Relaxed point defects in YTa3N6 (P21/m)

Each is one defect in a periodic cell, named by the atoms that it adds and removes. Nearby atoms may have rearranged, and its site needn't be the most stable one. Unless it was free, the lattice is the bulk crystal's, which may come from another functional.

Zr in place of one Ta atom (N48Ta23Y8Zr, charge -1), loosely relaxed in r2SCAN:
80
Lattice="-5.8451 0 -8.4467 8.5313 -6.3016 0.0018 -8.5313 -6.3016 -0.0018" pbc="T T T"
Ta -8.582 -8.646 -8.374
Ta -8.6 -5.495 -8.381
Ta -0.056 -5.489 -8.381
Ta -8.584 -2.339 -8.374
N -7.151 -10.249 -8.056
N -7.162 -7.089 -8.055
N 1.378 -7.098 -8.053
N -7.164 -3.957 -8.05
N -10.614 -5.516 -7.717
N -10.59 -8.681 -7.637
N -2.061 -8.653 -7.636
N -2.065 -5.515 -7.632
Y -5.756 -11.815 -6.803
Y -5.766 -8.656 -6.797
Y -5.769 -5.513 -6.796
Y -5.764 -2.364 -6.797
N -3.897 -10.165 -6.496
N -3.886 -7.072 -6.467
N -3.886 -3.942 -6.465
N -3.895 -0.848 -6.493
N -8.56 -8.654 -6.192
N -0.035 -8.644 -6.19
N -8.614 -5.5 -6.179
N -0.043 -5.498 -6.188
Ta -2.651 -8.666 -5.701
Zr -11.127 -5.516 -5.668
Ta -2.632 -5.522 -5.694
Ta -2.65 -2.375 -5.703
N -6.28 -10.215 -4.987
N -6.289 -7.058 -4.988
Ta 0.18 -7.017 -4.956
N 2.248 -7.05 -4.984
Ta -8.365 -3.862 -4.957
N -6.29 -3.911 -4.987
Ta 0.183 -3.871 -4.955
Ta -8.367 -7.031 -4.949
N -1.833 -10.142 -4.485
N -10.364 -7.173 -4.488
N -1.857 -7.072 -4.541
N -1.856 -3.945 -4.544
N -3.986 -8.663 -3.895
N -3.981 -5.52 -3.904
N -3.984 -2.375 -3.891
N 4.556 -5.514 -3.842
Ta -6.027 -8.753 -3.494
Ta 2.503 -8.755 -3.492
N 0.453 -8.678 -3.47
Ta -6.029 -5.602 -3.503
Ta 2.51 -5.601 -3.495
N -8.087 -5.542 -3.47
N 0.446 -5.541 -3.466
N 0.448 -2.403 -3.469
Ta -3.18 -10.217 -2.781
Ta -3.2 -7.072 -2.769
Ta 5.351 -7.083 -2.778
Ta -3.197 -3.928 -2.77
N -5.817 -7.111 -2.268
N 2.71 -7.112 -2.264
N -5.814 -3.964 -2.268
N 2.701 -3.959 -2.26
N -1.931 -11.825 -1.972
N -1.941 -8.665 -1.975
N -1.955 -5.528 -1.983
N -1.943 -2.384 -1.975
Y -0.073 -10.239 -1.658
Y -0.076 -7.094 -1.657
Y -0.077 -3.941 -1.654
Y -0.074 -0.793 -1.654
N -3.771 -10.244 -0.842
N -3.773 -7.112 -0.842
N 4.763 -7.087 -0.838
N -3.771 -3.921 -0.842
N 1.303 -8.639 -0.404
N -7.244 -5.509 -0.398
N 1.308 -5.51 -0.392
N 1.303 -2.378 -0.402
Ta 2.745 -10.263 -0.077
Ta -5.788 -7.113 -0.076
Ta 2.742 -7.11 -0.094
Ta 2.744 -3.962 -0.094

Zr in place of one Ta atom (N48Ta23Y8Zr, charge +1), loosely relaxed in r2SCAN:
80
Lattice="-5.8451 0 -8.4467 8.5313 -6.3016 0.0018 -8.5313 -6.3016 -0.0018" pbc="T T T"
Ta -3.399 -10.277 -8.413
Ta -0.111 -5.486 -8.352
Ta -8.591 -8.721 -8.303
Ta -8.452 -2.286 -8.305
Zr -8.535 -5.629 -8.153
N -7.175 -10.299 -7.998
N -7.098 -7.187 -7.958
N 1.368 -7.146 -7.981
N -7.215 -3.877 -7.996
N -1.998 -8.844 -7.798
N -10.667 -5.453 -7.742
N -2.094 -5.56 -7.638
N -2.083 -2.407 -7.618
Y -5.756 -8.665 -6.729
Y -5.611 -5.535 -6.719
Y 2.734 -5.521 -6.743
Y -5.643 -2.368 -6.724
N -3.904 -10.222 -6.456
N -3.802 -7.166 -6.527
N -3.872 -3.93 -6.513
N -3.824 -0.751 -6.495
N -8.652 -8.625 -6.118
N -0.238 -8.609 -6.089
N -0.09 -5.502 -6.148
N -8.82 -5.489 -6.013
Ta -2.545 -8.643 -5.73
Ta -11.093 -5.496 -5.699
Ta -2.596 -5.52 -5.674
Ta -2.58 -2.274 -5.706
N -6.318 -10.211 -4.967
N -6.317 -7.056 -4.966
N 2.205 -7.045 -4.971
N -6.335 -3.897 -4.979
Ta 0.201 -3.911 -4.953
Ta -8.344 -7.058 -4.864
Ta 0.155 -7.041 -4.876
Ta -8.37 -3.878 -4.911
N -1.873 -3.895 -4.583
N -1.894 -10.196 -4.492
N -10.41 -7.052 -4.48
N -1.893 -7.065 -4.5
N -4.033 -5.512 -4.164
N -4.044 -2.247 -4.08
N 4.535 -5.473 -3.951
N -4.009 -8.608 -3.948
Ta -6.008 -8.609 -3.459
Ta 2.528 -8.631 -3.452
Ta 2.511 -5.479 -3.487
Ta -5.982 -5.422 -3.47
N 0.465 -8.649 -3.417
N -8.044 -5.478 -3.398
N 0.43 -5.48 -3.426
N 0.437 -2.331 -3.419
Ta -3.199 -3.775 -3.058
Ta -3.264 -10.103 -2.782
Ta 5.27 -6.968 -2.763
Ta -3.314 -6.946 -2.738
N -5.709 -7.005 -2.267
N 2.809 -7.042 -2.266
N -5.483 -3.867 -2.271
N 2.795 -3.891 -2.287
N -1.987 -11.853 -1.963
N -1.987 -8.691 -1.983
N -1.961 -5.484 -2.026
N -2.115 -2.454 -1.957
Y -0.242 -10.235 -1.678
Y -8.616 -7.064 -1.624
Y -0.124 -7.091 -1.583
N -3.298 -5.062 -1.593
Y -0.101 -3.915 -1.628
N -3.758 -7.313 -0.792
N 4.788 -7.095 -0.805
N 4.745 -3.985 -0.807
N 1.262 -8.675 -0.431
N -7.324 -5.491 -0.424
N 1.301 -5.501 -0.413
N 1.313 -2.35 -0.422
Ta 2.825 -7.16 -0.097
Ta -5.707 -7.119 -0.09
Ta 2.714 -3.977 -0.08

Zr in place of one Ta atom (N48Ta23Y8Zr, charge +3), loosely relaxed in r2SCAN:
80
Lattice="-5.8451 0 -8.4467 8.5313 -6.3016 0.0018 -8.5313 -6.3016 -0.0018" pbc="T T T"
Ta -8.639 -8.528 -8.37
Ta -8.635 -2.31 -8.351
Ta -0.022 -5.424 -8.35
N -7.114 -10.252 -8.03
N -7.083 -7.077 -8.035
N 1.371 -7.08 -8.033
N -7.059 -3.948 -8.024
N -2.087 -8.594 -7.654
N -10.708 -8.433 -7.617
N -2.045 -5.466 -7.625
N -11.085 -7.132 -7.026
Y -5.726 -8.667 -6.858
Y -5.709 -11.829 -6.826
Y -5.613 -5.519 -6.775
Y -5.758 -2.368 -6.824
N -3.735 -10.312 -6.591
N -3.821 -7.067 -6.489
N -3.823 -3.927 -6.465
N -3.896 -0.9 -6.402
N -8.72 -8.665 -6.174
N -0.126 -8.659 -6.166
N -8.881 -5.487 -6.175
N -0.122 -5.514 -6.148
Ta -2.55 -8.632 -5.668
Ta -2.564 -5.52 -5.644
Zr -11.101 -5.51 -5.522
Ta -2.584 -2.392 -5.486
N -6.266 -10.223 -5.056
N -6.333 -7.06 -5.074
Ta -8.371 -7.062 -4.999
Ta 0.2 -7.061 -4.958
N 2.269 -7.087 -5.007
Ta -8.404 -3.93 -4.98
N -6.305 -3.939 -5.023
Ta 0.185 -3.92 -4.978
N -1.83 -7.078 -4.489
N -1.821 -10.138 -4.385
N -1.824 -3.955 -4.437
N -1.801 -0.877 -4.262
N -3.951 -8.648 -4.006
N -3.949 -5.487 -3.953
N 4.567 -5.5 -3.862
N -3.967 -2.385 -3.901
Ta -6 -8.72 -3.638
Ta -6.024 -5.457 -3.59
N 0.479 -8.653 -3.459
Ta 2.5 -8.656 -3.515
N -8.052 -5.521 -3.465
N 0.497 -5.51 -3.47
Ta 2.533 -5.523 -3.483
N 0.495 -2.373 -3.492
Ta -3.275 -7.076 -2.772
Ta 5.239 -7.08 -2.771
Ta -3.301 -10.178 -2.721
Ta -3.301 -3.944 -2.67
N -5.541 -7.099 -2.481
N 2.902 -3.906 -2.355
N 2.791 -7.087 -2.283
N -5.607 -3.933 -2.346
N -1.928 -5.483 -1.98
N -2.029 -11.742 -1.929
N -2.034 -8.606 -1.944
N -2.048 -2.431 -1.899
Y -0.325 -0.788 -1.791
Y -0.217 -10.22 -1.731
Y -0.064 -7.068 -1.712
Y -0.087 -3.907 -1.735
N 4.787 -7.051 -0.8
N -3.811 -10.114 -0.702
N -3.785 -6.934 -0.746
N -3.827 -4.069 -0.611
N 1.295 -2.32 -0.554
N 1.332 -8.662 -0.472
Ta -5.948 -7.12 -0.548
N -7.092 -5.518 -0.465
N 1.381 -5.422 -0.447
Ta 2.646 -10.073 -0.126
Ta 2.827 -6.995 -0.086
Ta -2.452 -5.45 -0.025
Ta 2.709 -3.925 -0.011

Zr in place of one Ta atom (N48Ta23Y8Zr, charge +2, atomic moments summing to 0.8 μB), loosely relaxed in r2SCAN:
80
Lattice="-5.8451 0 -8.4467 8.5313 -6.3016 0.0018 -8.5313 -6.3016 -0.0018" pbc="T T T"
Ta -8.655 -8.601 -8.37
Ta -0.005 -5.485 -8.37
Ta -8.639 -2.361 -8.354
N -7.125 -10.246 -8.037
N -7.082 -7.081 -8.029
N 1.382 -7.096 -8.043
N -7.07 -3.955 -8.03
N -2.117 -2.393 -7.694
N -2.078 -8.628 -7.641
N -2.042 -5.51 -7.637
N -11.236 -6.693 -7.008
Y -5.743 -11.805 -6.803
Y -5.733 -8.66 -6.84
Y -5.608 -5.513 -6.771
Y -5.738 -2.365 -6.841
N -3.774 -10.262 -6.549
N -3.835 -7.08 -6.485
N -3.829 -3.924 -6.479
N -3.911 -0.788 -6.414
N -8.701 -8.629 -6.184
N -0.093 -8.627 -6.179
N -8.863 -5.455 -6.179
N -0.081 -5.489 -6.162
Ta -2.571 -8.589 -5.672
Ta -2.578 -5.464 -5.659
Ta -2.535 -2.331 -5.666
Zr -2.584 -11.722 -5.397
N -6.327 -7.047 -5.057
N -6.274 -10.2 -5.034
N 2.265 -7.051 -4.999
Ta -8.378 -6.998 -5.001
Ta 0.191 -7.021 -4.953
Ta -8.381 -3.875 -4.983
N -6.3 -3.923 -5.027
Ta 0.169 -3.874 -4.974
N -1.843 -7.047 -4.495
N -1.844 -3.91 -4.501
N -1.8 -10.061 -4.361
N -10.333 -7.17 -4.311
N -3.96 -8.638 -3.972
N -3.953 -5.487 -3.956
N -3.96 -2.372 -3.93
N 4.559 -5.492 -3.796
Ta -6.02 -8.718 -3.614
Ta -6.014 -5.495 -3.563
N 0.485 -8.657 -3.461
Ta 2.521 -8.685 -3.544
Ta 2.507 -5.555 -3.463
N -8.048 -5.519 -3.47
N 0.476 -5.512 -3.469
N 0.479 -2.38 -3.486
Ta -3.281 -7.06 -2.751
Ta 5.273 -7.112 -2.777
Ta -3.269 -10.154 -2.733
Ta -3.308 -3.925 -2.694
N -5.554 -7.093 -2.432
N -5.612 -3.927 -2.351
N 2.759 -7.106 -2.274
N 2.817 -3.905 -2.319
N -1.94 -5.503 -1.986
N -1.969 -11.794 -1.936
N -2.026 -8.603 -1.942
N -2.033 -2.45 -1.919
Y -0.269 -0.801 -1.771
Y -0.2 -10.234 -1.734
Y -0.054 -7.088 -1.702
Y -0.073 -3.931 -1.721
N -3.762 -10.221 -0.784
N 4.786 -7.097 -0.811
N -3.779 -6.973 -0.712
N -3.833 -4.089 -0.626
N 1.336 -8.709 -0.459
N -7.097 -5.545 -0.462
N 1.283 -2.364 -0.524
Ta -5.922 -7.192 -0.436
N 1.356 -5.507 -0.444
Ta 2.635 -10.131 -0.087
Ta 2.815 -7.047 -0.087
Ta 2.765 -3.981 -0.096
Ta -2.457 -5.492 -0.029

One N vacancy (N47Ta24Y8), relaxed in r2SCAN:
79
Lattice="-5.8451 0 -8.4467 8.5313 -6.3016 0.0018 -22.9078 0 -8.4502" pbc="T T T"
Y -20.105 -5.514 -15.243
N -18.06 -4.062 -14.973
N -22.999 -2.36 -14.648
Ta -17.011 -5.514 -13.975
N -20.649 -3.934 -13.456
N -20.728 -0.764 -13.478
Ta -14.248 -3.943 -13.399
Ta -22.78 -0.783 -13.4
N -16.22 -3.881 -12.808
N -24.751 -0.846 -12.81
N -9.836 -5.514 -12.418
N -18.367 -2.351 -12.439
Ta -11.866 -5.514 -11.988
Ta -20.378 -2.383 -12.007
N -13.915 -5.514 -11.934
N -13.916 -2.377 -11.936
Ta -17.618 -3.925 -11.213
Ta -9.155 -3.927 -11.129
Ta -17.686 -0.799 -11.131
N -11.467 -3.93 -10.788
N -19.999 -0.796 -10.79
N -11.631 -0.803 -10.713
N -16.373 -5.514 -10.42
N -7.836 -5.514 -10.425
N -7.896 -2.441 -10.386
N -16.427 -2.285 -10.388
Y -14.585 -3.934 -10.165
Y -5.907 -3.936 -10.146
Y -14.438 -0.79 -10.148
N -9.602 -0.789 -9.248
N -9.684 -4.061 -9.087
N -18.215 -0.665 -9.089
N -12.937 -5.514 -8.865
N -4.495 -5.514 -8.862
N -13.062 -2.412 -8.896
N -4.531 -2.315 -8.894
Ta -11.741 -3.83 -8.596
Ta -20.273 -0.897 -8.598
Ta -3.053 -3.989 -8.541
Ta -11.584 -0.737 -8.542
Ta -8.31 -5.514 -8.434
Ta -0.02 -5.514 -8.321
Ta -17.199 -2.356 -8.336
Ta -8.667 -2.371 -8.334
N -15.677 -3.934 -8.056
N -7.146 -0.792 -8.054
N -7.093 -3.967 -8.012
N -15.625 -0.76 -8.014
N -2.053 -5.514 -7.593
N -2.107 -2.396 -7.628
N -10.639 -2.33 -7.63
Y -5.596 -5.514 -6.756
Y -14.307 -2.358 -6.805
Y -5.776 -2.368 -6.803
N -3.853 -3.915 -6.467
N -12.385 -0.811 -6.469
N -3.684 -0.664 -6.524
N -9.127 -5.514 -6.229
N -0.004 -5.514 -6.188
N -8.623 -2.366 -6.2
Ta -2.587 -2.4 -5.661
Ta -11.118 -2.327 -5.663
Ta -2.617 -5.514 -5.609
N -6.352 -3.962 -5.029
N -6.272 -0.793 -5.007
Ta 0.17 -3.938 -4.936
Ta -8.362 -0.788 -4.938
N -1.841 -3.943 -4.485
N -10.372 -0.783 -4.486
N -3.991 -2.375 -3.99
N 4.543 -5.514 -3.941
Ta -6.001 -2.343 -3.558
N 0.473 -5.514 -3.475
Ta 2.513 -5.514 -3.525
N 0.461 -2.349 -3.488
Ta -3.242 -0.801 -2.765
N 2.746 -3.923 -2.264
Y -0.208 -0.792 -1.717
N 4.774 -3.938 -0.799

Zr in place of one Y atom (N48Ta24Y7Zr, charge +1), loosely relaxed in r2SCAN:
80
Lattice="-5.8451 0 -8.4467 8.5313 -6.3016 0.0018 -8.5313 -6.3016 -0.0018" pbc="T T T"
Ta -8.608 -8.608 -8.361
Ta -8.584 -5.491 -8.364
Ta -0.062 -5.497 -8.356
Ta -8.602 -2.375 -8.354
N -7.164 -7.087 -8.063
N -7.161 -3.954 -8.061
N -7.066 -10.338 -7.993
N 1.455 -7.018 -8.006
N -2.084 -8.687 -7.599
N -10.608 -5.515 -7.644
N -2.078 -5.517 -7.64
N -2.086 -2.344 -7.593
Zr -5.773 -11.827 -6.932
Y -5.769 -8.665 -6.781
Y -5.751 -5.511 -6.807
Y -5.768 -2.355 -6.771
N -3.946 -10.271 -6.484
N -3.882 -7.069 -6.46
N -3.886 -3.944 -6.459
N -3.945 -0.738 -6.49
N -8.521 -8.653 -6.21
N 0.009 -8.642 -6.206
N -8.578 -5.492 -6.191
N -0.136 -5.494 -6.17
Ta -2.671 -8.667 -5.656
Ta -11.21 -5.522 -5.703
Ta -2.619 -5.525 -5.702
Ta -2.669 -2.396 -5.647
N 2.25 -6.973 -5.066
N -6.274 -10.253 -5.013
Ta -8.367 -7.012 -4.967
N -6.291 -7.048 -4.986
Ta 0.18 -7.008 -4.956
Ta -8.351 -3.858 -4.966
N -6.287 -3.919 -4.967
Ta 0.197 -3.86 -4.964
N -1.872 -10.226 -4.562
N -10.411 -7.093 -4.568
N -1.867 -7.102 -4.541
N -1.855 -3.919 -4.538
N -3.989 -8.663 -3.908
N -3.974 -5.517 -3.885
N 4.574 -5.515 -3.908
N -3.994 -2.39 -3.908
Ta 2.534 -5.594 -3.58
Ta -6.015 -8.746 -3.47
N 0.456 -8.671 -3.484
Ta -6.035 -5.613 -3.533
N 0.464 -5.554 -3.462
N -8.101 -5.55 -3.475
N 0.454 -2.411 -3.479
Ta 2.509 -8.78 -3.439
Ta -3.181 -7.069 -2.772
Ta -3.163 -3.932 -2.77
Ta -3.217 -10.235 -2.745
Ta 5.298 -7.073 -2.746
N 2.816 -7.102 -2.3
N 2.8 -3.957 -2.271
N -5.855 -7.102 -2.249
N -5.872 -3.984 -2.23
N -1.978 -11.829 -1.985
N -1.95 -8.688 -1.968
N -1.95 -5.526 -1.99
N -1.95 -2.361 -1.972
Y -0.075 -10.249 -1.662
Y -0.078 -7.095 -1.658
Y -0.068 -3.945 -1.656
Y -0.075 -0.797 -1.663
N -3.742 -10.227 -0.782
N -3.779 -7.104 -0.833
N 4.785 -7.105 -0.781
N -3.775 -3.924 -0.833
N 1.319 -8.638 -0.405
N 1.326 -5.512 -0.413
N 1.318 -2.377 -0.397
N -7.296 -5.512 -0.324
Ta 2.75 -10.249 -0.072
Ta -5.792 -7.127 -0.078
Ta 2.745 -7.107 -0.088
Ta 2.751 -3.965 -0.083

Zr in place of one Y atom (N48Ta24Y7Zr, charge -1), loosely relaxed in r2SCAN:
80
Lattice="-5.8451 0 -8.4467 8.5313 -6.3016 0.0018 -8.5313 -6.3016 -0.0018" pbc="T T T"
Ta -8.571 -8.658 -8.329
Ta -8.578 -5.505 -8.336
Ta -0.01 -5.501 -8.321
Ta -8.57 -2.353 -8.33
N -7.101 -10.255 -8.093
N -7.168 -7.081 -8.127
N 1.427 -7.069 -8.09
N -7.164 -3.95 -8.127
N -2.059 -8.682 -7.526
N -10.578 -5.51 -7.547
N -1.996 -5.515 -7.498
N -2.054 -2.341 -7.524
Y -5.829 -8.681 -6.786
Y -5.86 -5.516 -6.787
Zr 2.648 -5.514 -6.82
Y -5.821 -2.346 -6.777
N -4.034 -0.744 -6.453
N -4.028 -10.264 -6.439
N -3.992 -7.07 -6.434
N -3.978 -3.942 -6.429
N -8.329 -8.652 -6.252
N 0.207 -8.645 -6.26
N -8.33 -5.5 -6.253
N 0.315 -5.489 -6.273
Ta -2.867 -5.555 -5.707
Ta -11.414 -5.534 -5.719
Ta -2.766 -8.698 -5.634
Ta -2.749 -2.394 -5.626
Ta -8.334 -7.011 -4.97
Ta 0.218 -6.997 -4.966
N 2.284 -7.037 -4.963
Ta -8.317 -3.857 -4.983
Ta 0.202 -3.873 -4.957
N -6.235 -10.252 -4.939
N -6.266 -7.069 -4.925
N -6.268 -3.921 -4.926
N -1.856 -10.241 -4.664
N -10.4 -7.086 -4.67
N -1.846 -7.098 -4.67
N -1.842 -3.936 -4.668
N -3.98 -8.661 -3.791
N -3.985 -5.511 -3.761
N 4.562 -5.509 -3.762
N -3.974 -2.37 -3.797
Ta -6.044 -8.758 -3.471
N 0.435 -8.668 -3.518
Ta -6.057 -5.607 -3.472
Ta 2.51 -5.572 -3.517
N -8.112 -5.536 -3.51
N 0.426 -5.53 -3.512
N 0.434 -2.392 -3.512
Ta 2.489 -8.739 -3.45
Ta -3.048 -7.055 -2.75
Ta -3.042 -10.208 -2.728
Ta 5.449 -7.063 -2.74
Ta -3.03 -3.922 -2.728
N -6.045 -7.096 -2.169
N 2.534 -7.106 -2.194
N -6.047 -3.959 -2.179
N 2.506 -3.95 -2.169
N -1.864 -11.821 -1.995
N -1.854 -8.678 -1.995
N -1.859 -5.516 -2.018
N -1.863 -2.366 -1.996
Y 0.006 -10.24 -1.654
Y -8.535 -7.088 -1.651
Y 0.018 -7.085 -1.657
Y 0.027 -3.939 -1.65
N -3.788 -10.232 -0.873
N -3.794 -7.099 -0.889
N 4.752 -7.093 -0.866
N -3.802 -3.929 -0.887
N 1.338 -8.65 -0.319
N -7.284 -5.502 -0.257
N 1.349 -5.52 -0.32
N 1.334 -2.366 -0.312
Ta 2.731 -10.236 -0.084
Ta -5.801 -7.121 -0.084
Ta 2.742 -7.092 -0.089
Ta 2.745 -3.951 -0.08

Zr in place of one Y atom (N48Ta24Y7Zr, atomic moments summing to 0.7 μB), loosely relaxed in r2SCAN:
80
Lattice="-5.8451 0 -8.4467 8.5313 -6.3016 0.0018 -8.5313 -6.3016 -0.0018" pbc="T T T"
Ta -8.581 -8.634 -8.338
Ta -8.58 -5.494 -8.345
Ta -0.028 -5.496 -8.322
Ta -8.573 -2.355 -8.332
N -7.089 -10.273 -8.081
N -7.166 -7.088 -8.12
N 1.44 -7.059 -8.077
N -7.162 -3.944 -8.121
N -10.576 -5.509 -7.555
N -2.06 -8.681 -7.529
N -2.007 -5.511 -7.505
N -2.064 -2.338 -7.529
Y -5.819 -8.675 -6.786
Y -5.86 -5.51 -6.794
Zr 2.648 -5.513 -6.835
Y -5.81 -2.352 -6.773
N -4.033 -0.726 -6.463
N -4.018 -10.268 -6.447
N -3.986 -7.069 -6.434
N -3.969 -3.941 -6.426
N 0.187 -8.642 -6.251
N -8.344 -5.493 -6.252
N 0.282 -5.492 -6.265
N -8.359 -8.652 -6.25
Ta -2.86 -5.552 -5.702
Ta -11.4 -5.541 -5.716
Ta -2.747 -8.69 -5.628
Ta -2.732 -2.406 -5.618
N -6.244 -10.244 -4.954
Ta -8.338 -6.989 -4.973
Ta 0.221 -6.991 -4.968
N 2.284 -7.018 -4.982
Ta 0.214 -3.851 -4.967
Ta -8.324 -3.849 -4.978
N -6.271 -7.062 -4.934
N -6.265 -3.917 -4.924
N -1.857 -10.235 -4.654
N -10.403 -7.084 -4.662
N -1.848 -7.091 -4.661
N -1.842 -3.941 -4.654
N -3.977 -8.661 -3.803
N -3.986 -5.514 -3.764
N 4.562 -5.508 -3.781
N -3.973 -2.377 -3.807
Ta -6.039 -8.757 -3.467
N 0.442 -8.672 -3.509
Ta -6.052 -5.617 -3.478
Ta 2.508 -5.595 -3.504
N -8.116 -5.541 -3.509
N 0.434 -5.541 -3.503
N 0.436 -2.402 -3.508
Ta 2.491 -8.772 -3.44
Ta -3.057 -7.053 -2.753
Ta -3.07 -10.21 -2.731
Ta 5.431 -7.054 -2.739
Ta -3.039 -3.913 -2.735
N -6.031 -7.103 -2.179
N 2.582 -7.105 -2.209
N -6.033 -3.969 -2.178
N 2.553 -3.948 -2.189
N -1.885 -11.824 -1.999
N -1.869 -8.682 -1.991
N -1.869 -5.52 -2.01
N -1.872 -2.365 -1.991
Y -0.003 -10.247 -1.651
Y -8.543 -7.088 -1.652
Y 0.006 -7.088 -1.656
Y 0.017 -3.944 -1.65
N -3.795 -7.102 -0.883
N -3.799 -3.926 -0.88
N -3.776 -10.237 -0.85
N 4.761 -7.094 -0.844
N 1.338 -8.64 -0.331
N -7.283 -5.505 -0.266
N 1.353 -5.515 -0.331
N 1.333 -2.375 -0.322
Ta 2.735 -10.248 -0.074
Ta -5.803 -7.124 -0.081
Ta 2.745 -7.107 -0.08
Ta 2.749 -3.957 -0.07

Zr in place of one Y atom (N48Ta24Y7Zr, charge +1), relaxed in HSE06:
80
Lattice="-5.8451 0 -8.4467 8.5313 -6.3016 0.0018 -8.5313 -6.3016 -0.0018" pbc="T T T"
Ta -8.611 -8.607 -8.363
Ta -8.586 -5.492 -8.365
Ta -0.063 -5.498 -8.355
Ta -8.606 -2.378 -8.357
N -7.17 -7.085 -8.057
N -7.168 -3.955 -8.055
N -7.071 -10.339 -7.989
N 1.453 -7.015 -8.002
N -2.082 -8.69 -7.6
N -10.609 -5.515 -7.649
N -2.078 -5.518 -7.643
N -2.083 -2.343 -7.595
Zr -5.764 -11.822 -6.943
Y -5.765 -8.67 -6.789
Y -5.74 -5.509 -6.807
Y -5.762 -2.351 -6.778
N -3.934 -10.27 -6.488
N -3.87 -7.072 -6.464
N -3.871 -3.943 -6.462
N -3.936 -0.738 -6.494
N -8.529 -8.65 -6.203
N 0.005 -8.639 -6.201
N -8.59 -5.491 -6.186
N -0.158 -5.493 -6.158
Ta -2.662 -8.665 -5.654
Ta -11.201 -5.523 -5.703
Ta -2.609 -5.525 -5.702
Ta -2.661 -2.39 -5.648
N 2.246 -6.965 -5.075
N -6.283 -10.247 -5.01
Ta -8.368 -7.001 -4.965
N -6.296 -7.047 -4.986
Ta 0.183 -7 -4.956
Ta -8.35 -3.851 -4.967
N -6.292 -3.914 -4.964
Ta 0.196 -3.853 -4.965
N -1.876 -10.227 -4.567
N -10.414 -7.091 -4.571
N -1.866 -7.101 -4.542
N -1.859 -3.918 -4.541
N -3.986 -8.663 -3.907
N -3.973 -5.518 -3.88
N 4.577 -5.515 -3.909
N -3.989 -2.391 -3.905
Ta 2.532 -5.602 -3.585
Ta -6.013 -8.75 -3.469
N 0.465 -8.674 -3.485
N -8.097 -5.554 -3.473
Ta -6.036 -5.62 -3.532
N 0.47 -5.56 -3.46
N 0.461 -2.418 -3.481
Ta 2.511 -8.789 -3.44
Ta -3.193 -7.068 -2.772
Ta -3.171 -3.936 -2.77
Ta -3.227 -10.236 -2.743
Ta 5.286 -7.074 -2.744
N -5.845 -7.104 -2.254
N 2.84 -7.105 -2.311
N 2.818 -3.959 -2.281
N -5.867 -3.984 -2.234
N -1.996 -11.826 -1.978
N -1.964 -8.686 -1.965
N -1.963 -5.526 -1.988
N -1.965 -2.364 -1.968
Y -0.084 -10.252 -1.656
Y -0.088 -7.095 -1.653
Y -0.075 -3.949 -1.651
Y -0.088 -0.798 -1.66
N -3.743 -10.226 -0.777
N -3.78 -7.102 -0.829
N 4.783 -7.106 -0.776
N -3.776 -3.926 -0.83
N 1.325 -8.634 -0.412
N 1.336 -5.514 -0.417
N 1.324 -2.379 -0.404
N -7.29 -5.516 -0.329
Ta 2.751 -10.246 -0.071
Ta -5.789 -7.131 -0.075
Ta 2.747 -7.109 -0.083
Ta 2.755 -3.961 -0.079

Zr in place of one Y atom (N48Ta24Y7Zr, atomic moments summing to 0.7 μB), relaxed in HSE06:
80
Lattice="-5.8451 0 -8.4467 8.5313 -6.3016 0.0018 -8.5313 -6.3016 -0.0018" pbc="T T T"
Ta -8.582 -8.635 -8.341
Ta -8.579 -5.498 -8.346
Ta -0.024 -5.498 -8.326
Ta -8.575 -2.356 -8.337
N -7.092 -10.271 -8.074
N -7.169 -7.088 -8.115
N 1.437 -7.059 -8.07
N -7.169 -3.945 -8.116
N -10.578 -5.51 -7.568
N -2.065 -8.68 -7.54
N -2.008 -5.512 -7.518
N -2.067 -2.339 -7.54
Y -5.81 -8.674 -6.788
Y -5.858 -5.506 -6.795
Zr 2.651 -5.509 -6.842
Y -5.802 -2.349 -6.775
N -4.024 -0.725 -6.464
N -4.009 -10.268 -6.449
N -3.975 -7.063 -6.436
N -3.958 -3.942 -6.428
N 0.176 -8.64 -6.25
N 0.28 -5.49 -6.264
N -8.371 -8.652 -6.247
N -8.347 -5.493 -6.249
Ta -2.851 -5.55 -5.711
Ta -11.393 -5.538 -5.724
Ta -2.728 -8.686 -5.628
Ta -2.713 -2.406 -5.619
N -6.245 -10.239 -4.955
Ta -8.337 -6.983 -4.976
Ta 0.227 -6.983 -4.975
N 2.282 -7.012 -4.985
Ta -8.32 -3.84 -4.982
Ta 0.217 -3.845 -4.972
N -6.275 -7.055 -4.932
N -6.27 -3.911 -4.924
N -1.861 -10.234 -4.651
N -10.408 -7.083 -4.659
N -1.852 -7.087 -4.658
N -1.844 -3.943 -4.652
N -3.972 -8.661 -3.808
N -3.985 -5.515 -3.765
N 4.565 -5.508 -3.783
N -3.968 -2.379 -3.811
Ta -6.041 -8.765 -3.465
N 0.447 -8.677 -3.51
Ta -6.055 -5.625 -3.473
Ta 2.51 -5.6 -3.508
N -8.111 -5.549 -3.51
N 0.442 -5.548 -3.505
N 0.443 -2.41 -3.508
Ta 2.49 -8.779 -3.438
Ta -3.086 -10.213 -2.724
Ta -3.076 -7.054 -2.745
Ta 5.412 -7.055 -2.732
Ta -3.056 -3.917 -2.727
N -6.021 -7.105 -2.18
N 2.6 -7.106 -2.214
N -6.026 -3.968 -2.179
N 2.567 -3.95 -2.191
N -1.895 -11.826 -1.995
N -1.884 -8.683 -1.989
N -1.883 -5.522 -2.008
N -1.887 -2.368 -1.989
Y -0.01 -10.247 -1.651
Y -8.549 -7.093 -1.651
Y -0.001 -7.093 -1.656
Y 0.012 -3.944 -1.649
N -3.794 -7.101 -0.868
N -3.798 -3.928 -0.864
N -3.775 -10.236 -0.836
N 4.762 -7.093 -0.832
N 1.345 -8.639 -0.338
N -7.286 -5.504 -0.267
N 1.356 -5.516 -0.34
N 1.34 -2.375 -0.328
Ta 2.734 -10.246 -0.067
Ta -5.803 -7.122 -0.074
Ta 2.746 -7.103 -0.077
Ta 2.75 -3.958 -0.065
